Relaxed surfaces of Ba3Sn4Au4 (Immm)

Miller indices refer to the conventional cell with roughly a = 4.9 Å, b = 4.8 Å, c = 26.9 Å. A slab's termination, or an adsorbate's site, needn't be the most stable one. Unless it was free, the lattice is the bulk crystal's, which may come from another functional.

A (001) slab (8 Au, 6 Ba and 8 Sn atoms), relaxed in PBEsol with the first 8 atoms held:
22
Lattice="6.7987 0 0 0.0314 6.7986 0 0 0 27.9072" pbc="T T F"
Sn 3.399 0 11.994
Sn 0.016 3.399 11.994
Au 1.708 1.7 13.246
Au 5.123 5.099 13.246
Ba 5.107 1.7 14.691
Ba 1.723 5.099 14.691
Sn 1.708 1.7 15.969
Sn 5.123 5.099 15.969
Au 1.707 1.7 8.557
Au 5.122 5.099 8.557
Sn 4.03 0.628 9.11
Sn 6.183 2.771 9.11
Ba 3.276 3.539 10.751
Ba 0.17 6.659 10.751
Au 3.26 3.555 17.349
Au 0.186 6.643 17.349
Au 0.167 3.55 17.376
Au 3.276 6.644 17.374
Sn 5.105 1.698 18.467
Sn 1.722 5.098 19.142
Ba 1.707 1.699 19.718
Ba 5.122 5.098 19.718

A (114) slab (16 Au, 12 Ba and 16 Sn atoms), relaxed in PBEsol:
44
Lattice="6.7987 0 0 3.3679 15.1615 0 0 0 26.7162" pbc="T T F"
Sn 5.027 9.352 7.858
Sn 6.765 13.773 8.232
Ba 8.431 10.735 8.277
Au 4.882 3.316 8.849
Au 2.999 7.821 8.811
Ba 10.023 15.144 8.817
Au 6.967 7.887 9.001
Ba 1.568 4.657 9.066
Au 5.084 11.813 9.106
Sn 3.179 1.229 9.206
Sn 4.965 5.974 9.475
Sn 3.207 12.345 11.038
Sn 8.532 7.877 11.239
Au 1.541 1.705 11.327
Ba 5.089 9.233 11.625
Au 6.519 6.062 11.77
Ba 6.696 13.603 11.897
Ba 5.016 2.905 12.022
Au 3.614 6.014 11.954
Au 8.529 10.421 12.244
Sn 3.366 14.894 12.416
Sn 1.593 4.174 12.539
Sn 5.222 6.415 14.177
Sn 6.816 10.856 14.301
Au 5.084 0.168 14.472
Ba 1.798 7.684 14.694
Au 3.201 4.575 14.762
Ba 3.486 12.147 14.819
Au 7.094 4.526 14.946
Ba 1.726 1.356 15.091
Au 5.274 8.884 15.389
Sn 5.081 2.712 15.478
Sn 6.976 13.405 15.678
Sn 1.849 4.615 17.241
Sn 3.635 9.36 17.51
Au 5.098 13.937 17.61
Au 6.646 2.701 17.715
Ba 5.246 5.931 17.651
Au 3.815 2.767 17.905
Au 1.932 7.272 17.868
Ba 6.958 10.606 17.9
Ba 8.55 15.016 18.439
Sn 3.417 11.977 18.484
Sn 1.788 1.237 18.858

A (101) slab (24 Au, 18 Ba and 24 Sn atoms), relaxed in PBEsol:
66
Lattice="9.5925 0 0 2.3981 13.7642 0 0 0 30.0322" pbc="T T F"
Ba 9.572 0.553 8.307
Ba 4.798 9.492 8.83
Ba 9.536 9.48 8.82
Au 7.218 7.051 9.008
Au 2.396 7.131 9.138
Sn 4.794 5.897 9.234
Sn 9.617 5.843 9.25
Au 9.594 3.21 10.09
Au 4.802 3.314 10.136
Sn 4.862 12.802 10.179
Sn 9.49 12.803 10.174
Sn 2.464 1.921 10.28
Sn 7.135 1.924 10.345
Au 2.379 11.631 10.476
Au 7.177 11.442 10.644
Sn 2.338 8.962 11.238
Sn 7.14 8.757 11.265
Au 4.679 7.513 11.605
Au 9.588 7.507 11.59
Ba 2.426 4.968 11.885
Ba 7.198 5.004 11.886
Ba 4.783 0.689 12.654
Ba 9.609 0.688 12.71
Ba 4.783 10.617 13.34
Ba 9.544 10.634 13.335
Au 2.511 7.927 13.801
Au 7.341 7.937 13.898
Sn 9.712 6.509 14.138
Sn 4.908 6.566 14.178
Sn 2.413 2.618 14.531
Sn 7.198 2.603 14.493
Au 9.593 3.846 14.609
Au 4.809 3.887 14.6
Au 2.385 12.408 15.432
Au 7.194 12.448 15.423
Sn 4.782 13.676 15.501
Sn 9.589 13.691 15.539
Sn 2.287 9.729 15.854
Sn 7.075 9.786 15.895
Au 9.446 8.357 16.135
Au 4.683 8.368 16.231
Ba 2.411 5.678 16.693
Ba 7.243 5.661 16.698
Ba 4.78 1.843 17.322
Ba 9.606 1.841 17.378
Ba 4.768 11.327 18.148
Ba 9.589 11.29 18.146
Au 2.516 8.781 18.427
Au 7.199 8.787 18.443
Sn 4.857 7.332 18.794
Sn 9.647 7.537 18.768
Au 9.61 4.852 19.388
Au 4.816 4.664 19.556
Sn 7.254 0.606 19.687
Sn 2.332 0.609 19.752
Sn 2.332 3.492 19.853
Sn 7.297 3.491 19.859
Au 2.392 12.98 19.897
Au 7.193 13.085 19.942
Sn 2.401 10.398 20.798
Sn 7.17 10.452 20.782
Au 4.799 9.163 20.894
Au 9.569 9.243 21.024
Ba 2.397 6.802 21.203
Ba 7.251 6.814 21.213
Ba 4.817 1.978 21.725

A (107) slab (16 Au, 12 Ba and 16 Sn atoms), relaxed in PBEsol with the first 22 atoms held:
44
Lattice="4.7963 0 0 2.3981 21.6348 0 0 0 26.4045" pbc="T T F"
Au 4.796 16.505 10.918
Au 2.398 10.163 11.119
Sn 4.796 3.843 11.292
Sn 4.796 19.231 11.372
Ba 4.796 12.946 11.502
Ba 2.398 6.611 11.693
Ba 4.796 0.275 11.885
Sn 2.398 15.625 12.014
Sn 4.796 9.379 12.095
Au 2.398 3.058 12.268
Au 2.398 18.351 12.468
Au 4.796 20.261 13.936
Au 2.398 13.919 14.137
Sn 4.796 7.599 14.31
Sn 2.398 1.352 14.39
Ba 4.796 16.702 14.52
Ba 2.398 10.367 14.711
Ba 4.796 4.031 14.903
Sn 2.398 19.381 15.032
Sn 4.796 13.135 15.113
Au 2.398 6.814 15.286
Au 4.796 0.472 15.486
Au 4.796 12.751 8.331
Sn 4.796 0.078 8.389
Sn 4.796 15.489 8.41
Au 2.398 6.468 8.557
Ba 4.796 9.037 8.585
Ba 2.398 2.706 8.664
Sn 4.796 5.365 8.779
Sn 2.398 11.638 8.814
Ba 2.398 18.121 8.918
Au 2.398 14.388 9.248
Au 4.796 20.869 9.211
Au 2.398 2.589 17.157
Au 2.398 17.743 17.193
Ba 4.796 20.491 17.486
Sn 2.398 5.34 17.591
Sn 4.796 11.612 17.625
Ba 2.398 14.271 17.741
Ba 4.796 7.941 17.82
Au 2.398 10.509 17.847
Sn 4.796 1.488 17.995
Sn 4.796 16.899 18.015
Au 4.796 4.226 18.074

A (019) slab (40 Au, 30 Ba and 40 Sn atoms), relaxed in PBEsol:
110
Lattice="9.6369 0 0 -2.4092 25.485 0 0 0 27.2327" pbc="T T F"
Sn 2.421 19.011 8.079
Sn 7.257 19.001 8.134
Sn 8.101 10.532 8.249
Sn 1.533 10.616 8.193
Au 2.425 21.782 8.235
Au 7.237 21.803 8.238
Ba 0.034 16.319 8.342
Sn 3.286 5.469 8.42
Sn 6.409 5.469 8.422
Ba 4.81 16.437 8.375
Ba 0.045 7.48 8.469
Au 7.524 13.112 8.626
Sn 0.025 22.949 8.649
Sn 4.814 22.954 8.649
Ba 4.855 8.493 8.732
Au 2.179 13.177 8.735
Au 0.018 20.165 8.748
Au 4.839 20.158 8.731
Ba 4.831 0.085 8.932
Ba -2.405 25.448 8.903
Au 2.679 3.004 9.228
Au 6.998 3.002 9.231
Au 2.366 17.618 10.449
Au 2.255 9.471 10.575
Ba 4.858 12.287 10.629
Sn 7.242 14.96 10.577
Au 7.228 17.679 10.57
Au 7.401 9.479 10.698
Sn 2.483 14.925 10.807
Sn 2.419 6.734 10.972
Sn 7.271 6.733 10.97
Ba -0.002 12.369 10.962
Ba 0.014 4.013 11.098
Sn 2.329 1.219 11.201
Sn 7.319 1.217 11.208
Au 0.028 24.015 11.16
Au 4.8 24.011 11.169
Sn 4.781 18.723 11.287
Sn -0.003 18.772 11.29
Ba 7.209 21.344 11.326
Ba 2.412 21.359 11.339
Ba 4.834 4.073 11.434
Au -0.003 15.991 11.655
Au 4.911 15.956 11.703
Sn 2.498 10.759 13.015
Au 7.074 13.652 12.987
Sn 7.274 10.863 13.126
Ba 0.01 8.145 13.198
Au 2.408 13.538 13.236
Ba 4.858 8.195 13.314
Au 2.458 5.478 13.442
Au 7.224 5.465 13.427
Sn -0.088 22.742 13.537
Sn 4.889 22.736 13.549
Sn 2.34 2.735 13.631
Sn 7.318 2.728 13.643
Ba -2.408 25.478 13.59
Ba 2.41 25.478 13.59
Au 4.771 19.993 13.739
Au 0.006 20.006 13.753
Au 4.821 11.933 13.944
Ba 2.371 17.276 13.866
Ba 7.22 17.326 13.983
Sn -0.045 14.608 14.054
Au 0.155 11.819 14.193
Sn 4.731 14.712 14.165
Au 2.319 9.514 15.478
Au 7.232 9.48 15.525
Ba 2.395 21.398 15.746
Ba 4.817 4.112 15.841
Ba 0.02 4.126 15.854
Sn 2.448 6.748 15.894
Sn 7.232 6.699 15.891
Au 2.429 1.46 16.011
Au 7.201 1.456 16.02
Sn -0.089 24.254 15.972
Sn 4.9 24.252 15.979
Ba 7.215 21.458 16.083
Ba 7.232 13.102 16.218
Sn -0.042 18.737 16.211
Sn 4.811 18.737 16.208
Sn 4.746 10.546 16.373
Au -0.171 15.992 16.483
Au 0.001 7.791 16.611
Sn -0.013 10.511 16.604
Ba 2.371 13.184 16.551
Au 4.974 16 16.605
Au 4.863 7.853 16.731
Au 0.231 22.469 17.949
Au 4.55 22.467 17.953
Ba 2.398 25.386 18.248
Ba -0.003 0.023 18.278
Au 2.39 5.313 18.449
Au 7.211 5.306 18.432
Au 5.051 12.294 18.446
Ba 2.374 16.978 18.449
Sn 2.415 2.516 18.531
Sn 7.204 2.522 18.531
Au -0.294 12.359 18.555
Ba 7.184 17.991 18.711
Ba 2.419 9.034 18.805
Ba 7.195 9.152 18.838
Sn 0.821 20.001 18.759
Sn 3.944 20.002 18.761
Au -0.008 3.668 18.942
Au 4.804 3.689 18.945
Sn -0.872 14.939 18.932
Sn -0.028 6.47 19.046
Sn 5.696 14.855 18.988
Sn 4.808 6.46 19.101

A (112) slab (16 Au, 12 Ba and 16 Sn atoms), relaxed in PBEsol:
44
Lattice="6.7987 0 0 -0.0157 13.9716 0 0 0 28.9759" pbc="T T F"
Au 0.512 7.2 8.024
Ba 1.948 4.334 8.921
Sn 5.434 5.569 9.002
Au 5.325 2.904 9.116
Ba 0.172 13.954 9.543
Sn 3.431 1.102 9.743
Ba 5.298 9.179 9.843
Sn 3.946 12.258 9.777
Sn 1.849 8.16 10.096
Au 1.802 10.865 10.724
Au 3.759 6.449 10.957
Au 6.749 6.447 11.343
Au 1.791 2.128 11.729
Sn 6.375 11.734 12.099
Ba 5.206 3.494 12.245
Sn 1.934 4.836 12.389
Ba 3.351 13.27 13.092
Sn 0.082 0.495 13.169
Sn 4.972 7.395 13.271
Ba 1.676 8.79 13.521
Au 5.032 10.094 13.816
Au 0.193 5.809 14.297
Au 3.237 5.681 14.679
Au 5.197 1.397 15.16
Ba 1.755 2.701 15.455
Sn 5.258 4.095 15.705
Sn 3.349 10.995 15.807
Ba 0.064 12.192 15.884
Sn 1.497 6.654 16.587
Ba 5.023 7.996 16.731
Sn 3.839 13.728 16.877
Au 1.64 9.363 17.247
Au 3.48 5.043 17.633
Au 6.47 5.041 18.019
Au 1.629 0.626 18.252
Sn 1.582 3.33 18.88
Ba 4.931 2.311 19.133
Sn 0 10.388 19.233
Sn 6.268 13.204 19.199
Ba 3.243 11.508 19.433
Au 4.904 8.587 19.86
Sn 4.796 5.922 19.974
Ba 1.483 7.156 20.055
Au 2.919 4.29 20.952
